Relaxed structures: Ta(110) on BaO-ended BaZrO3(001) (cubic perovskite structure)

The metal film is strained to fit the substrate, and the learned potential PET-MAD placed it. DFT then relaxed the substrate's upper half and the film's two nearest planes, with the rest of the film rigid.

The substrate's slab alone (8 Ba, 24 O and 8 Zr atoms), relaxed in r2SCAN+rVV10:
40
Lattice="8.3866 0 0 0 8.3866 0 0 0 26.8018" pbc="T T F"
O 2.096 0 5.5
O 6.29 0 5.5
O 0 2.097 5.503
Zr 2.097 2.097 5.516
O 4.193 2.097 5.503
Zr 6.29 2.097 5.516
O 2.096 4.193 5.5
O 6.29 4.193 5.5
O 0 6.29 5.503
Zr 2.097 6.29 5.516
O 4.193 6.29 5.503
Zr 6.29 6.29 5.516
Ba 0 0 7.491
Ba 4.193 0 7.491
O 2.097 2.097 7.491
O 6.29 2.097 7.491
Ba 0 4.193 7.491
Ba 4.193 4.193 7.491
O 2.097 6.29 7.491
O 6.29 6.29 7.491
O 6.293 0 9.61
O 0 2.096 9.649
O 4.193 2.096 9.636
O 2.092 4.193 9.61
O -0.001 6.29 9.645
O 4.193 6.289 9.643
O 2.095 0 9.682
Zr 2.097 2.096 9.671
Zr 6.289 2.096 9.671
O 6.292 4.192 9.682
Zr 2.096 6.289 9.674
Zr 6.29 6.29 9.674
Ba 4.222 0.001 11.556
Ba 8.333 0.001 11.556
Ba 0.051 4.191 11.556
Ba 4.16 4.19 11.556
O 6.281 2.012 11.702
O 2.107 2.18 11.702
O 2.1 6.205 11.696
O 6.287 6.374 11.697

The substrate's slab alone (8 Ba, 24 O and 8 Zr atoms), relaxed in r2SCAN+rVV10:
40
Lattice="8.3866 0 0 0 8.3866 0 0 0 26.8018" pbc="T T F"
O 2.096 0 5.5
O 6.29 0 5.5
O 0 2.097 5.503
Zr 2.097 2.097 5.516
O 4.193 2.097 5.503
Zr 6.29 2.097 5.516
O 2.096 4.193 5.5
O 6.29 4.193 5.5
O 0 6.29 5.503
Zr 2.097 6.29 5.516
O 4.193 6.29 5.503
Zr 6.29 6.29 5.516
Ba 0 0 7.491
Ba 4.193 0 7.491
O 2.097 2.097 7.491
O 6.29 2.097 7.491
Ba 0 4.193 7.491
Ba 4.193 4.193 7.491
O 2.097 6.29 7.491
O 6.29 6.29 7.491
O 2.097 0 9.643
O 6.29 0 9.643
O 0 2.095 9.643
O 4.193 2.095 9.643
O 2.097 4.193 9.643
O 6.29 4.193 9.643
O 0 6.289 9.643
O 4.193 6.288 9.643
Zr 2.095 2.1 9.67
Zr 6.288 2.1 9.67
Zr 2.095 6.294 9.67
Zr 6.288 6.294 9.67
Ba 4.186 0.018 11.556
Ba 8.38 0.018 11.556
Ba 4.186 4.212 11.556
Ba 8.38 4.212 11.556
O 2.103 2.081 11.696
O 6.296 2.081 11.696
O 2.103 6.274 11.696
O 6.296 6.274 11.696

The strained film alone (36 Ta atoms), relaxed in r2SCAN+rVV10:
36
Lattice="8.3866 0 0 0 8.3866 0 0 0 26.8018" pbc="T T F"
Ta 4.352 0.796 13.94
Ta 7.147 1.728 13.94
Ta 1.556 2.66 13.94
Ta 4.352 3.592 13.94
Ta 7.147 4.524 13.94
Ta 1.556 5.455 13.94
Ta 4.352 6.387 13.94
Ta 7.147 7.319 13.94
Ta 1.556 8.251 13.94
Ta 0.158 0.796 16.152
Ta 2.953 1.728 16.152
Ta 5.749 2.66 16.152
Ta 0.158 3.592 16.152
Ta 2.953 4.523 16.152
Ta 5.749 5.455 16.152
Ta 0.158 6.387 16.152
Ta 2.953 7.319 16.152
Ta 5.749 8.251 16.152
Ta 4.352 0.796 18.451
Ta 7.147 1.728 18.451
Ta 1.556 2.66 18.451
Ta 4.352 3.591 18.451
Ta 7.147 4.523 18.451
Ta 1.556 5.455 18.451
Ta 4.352 6.387 18.451
Ta 7.147 7.319 18.451
Ta 1.556 8.251 18.451
Ta 0.158 0.796 20.782
Ta 2.954 1.728 20.782
Ta 5.749 2.66 20.782
Ta 0.158 3.591 20.782
Ta 2.954 4.523 20.782
Ta 5.749 5.455 20.782
Ta 0.158 6.387 20.782
Ta 2.954 7.319 20.782
Ta 5.749 8.251 20.782
